Relaxed structures from a DFT study of these cases:
- the reaction O-H* + SiMe3(NEt2) → O-SiMe3* + HNEt2 (SiMe3(NEt2) = (diethylamino)trimethylsilane) on methylated amorphous SiO2 (a model of SiOCH), with 2.8 Si-CH3 and 1.4 OH per nm²
- (diethylamino)trimethylsilane adsorbed on methylated amorphous SiO2 (a model of SiOCH), with 2.8 Si-CH3 and 1.4 OH per nm²

They can include metastable forms and reference structures, such as a clean host or a free molecule. Learned potentials proposed many of the starting structures, and made any amorphous part.

A slab (C7H28O56Si30), relaxed in r2SCAN+rVV10 with the first 34 atoms held:
121
Lattice="12.0481 0 0 -0.1842 12.0409 0 0 0 32.5" pbc="T T F"
H 6.495 8.504 6
H 1.397 2.37 6.221
H 5.891 4.253 6.189
H 11.44 11.547 6.236
O 0.269 11.59 6.618
O 0.771 2.226 6.933
O 8.161 3.645 7.092
H 10.634 4.226 7.212
Si 6.606 3.958 7.436
Si 6.571 8.685 7.449
Si 0.771 0.764 7.654
O 7.192 10.182 7.744
H 2.94 4.14 7.884
Si 9.444 3.98 8.027
O 5.941 2.668 8.148
O 7.549 7.546 8.092
O 5.076 8.57 8.086
O 2.237 0.405 8.21
O 6.488 5.182 8.481
O 9.145 0.083 8.704
O 11.695 0.874 8.784
O 9.067 5.368 8.81
O 3.884 10.753 8.875
O 9.703 2.679 8.951
Si 7.654 6.183 8.968
Si 7.948 10.878 9
Si 3.326 0.06 9.346
Si 10.2 1.178 9.301
Si 4.285 9.267 9.312
O 8.806 9.659 9.647
O 2.968 8.441 9.835
O 6.863 11.426 10.101
O 5.329 9.28 10.562
O 2.308 11.819 10.685
Si 3.016 4.298 9.331
O 3.011 5.893 9.471
O 4.473 1.164 9.661
Si 5.367 2.514 9.671
O 4.385 3.746 9.99
O 1.803 3.598 10.15
O 7.306 6.463 10.517
Si 2.848 7.024 10.582
O 6.533 2.624 10.815
O 10.325 1.087 10.902
Si 9.203 9.479 11.211
O 1.406 6.794 11.292
O 11.726 3.265 11.535
O 10.684 10.022 11.473
O 4.134 7.034 11.585
Si 1.297 3.316 11.665
O 9.019 7.966 11.719
Si 7.095 11.467 11.715
Si 10.466 2.337 11.921
O 9.039 3.159 11.862
Si 4.968 8.402 11.919
Si 7.581 2.411 12.038
Si 7.674 7.091 11.952
Si 2.003 0.295 12.132
O 7.939 0.846 12.062
O 8.178 10.35 12.096
O 1.963 1.929 12.212
O 0.313 11.831 12.329
O 6.408 7.965 12.517
O 1.685 4.575 12.643
O 5.867 11.269 12.746
Si 1.157 6.122 12.755
Si 11.434 10.603 12.779
O 3.977 9.252 12.869
O 8 5.966 13.039
O 0.275 9.355 13.287
O 2.734 11.619 13.261
O 10.757 1.823 13.409
O 11.699 6.126 13.363
O 7.088 2.752 13.546
H 9.219 3.891 13.748
O 1.931 7.17 13.745
O 10.396 11.236 13.87
Si 3.354 10.284 13.957
Si 1.136 8.479 14.346
Si 5.966 11.245 14.412
Si 10.339 0.699 14.493
O 9.174 4.284 14.63
Si 8.503 5.775 14.578
H 7.055 9.106 14.692
H 8.275 10.372 14.736
O 8.791 0.996 14.849
O 6.238 0.723 14.939
Si 7.396 1.855 14.914
Si 11.301 6.482 14.941
O 2.264 9.501 14.881
O 4.529 10.72 14.95
O 9.711 6.813 14.961
C 7.266 10.115 15.049
H 6.229 5.478 15.438
O 0.062 7.857 15.386
C 7.106 6.053 15.737
H 6.835 7.111 15.724
O 11.274 0.881 15.773
H 11.428 4.169 15.768
H 0.876 5.072 16.085
C 11.833 5.133 16.073
H 7.223 10.108 16.141
C 7.262 2.764 16.501
H 6.365 3.382 16.537
H 8.132 3.383 16.705
H 1.59 11.354 16.679
H 7.365 5.791 16.763
H 10.881 9.98 16.799
H 1.944 1.023 17.086
H 11.505 5.342 17.094
Si 11.639 0.308 17.283
H 7.172 2.011 17.288
C 1.434 0.096 17.361
H 9.485 10.858 17.432
C 10.566 10.73 17.53
H 11.529 2.554 18.298
H 9.97 1.735 18.421
H 1.577 11.862 18.366
C 11.051 1.591 18.497
H 10.759 10.323 18.526
H 11.28 1.31 19.527
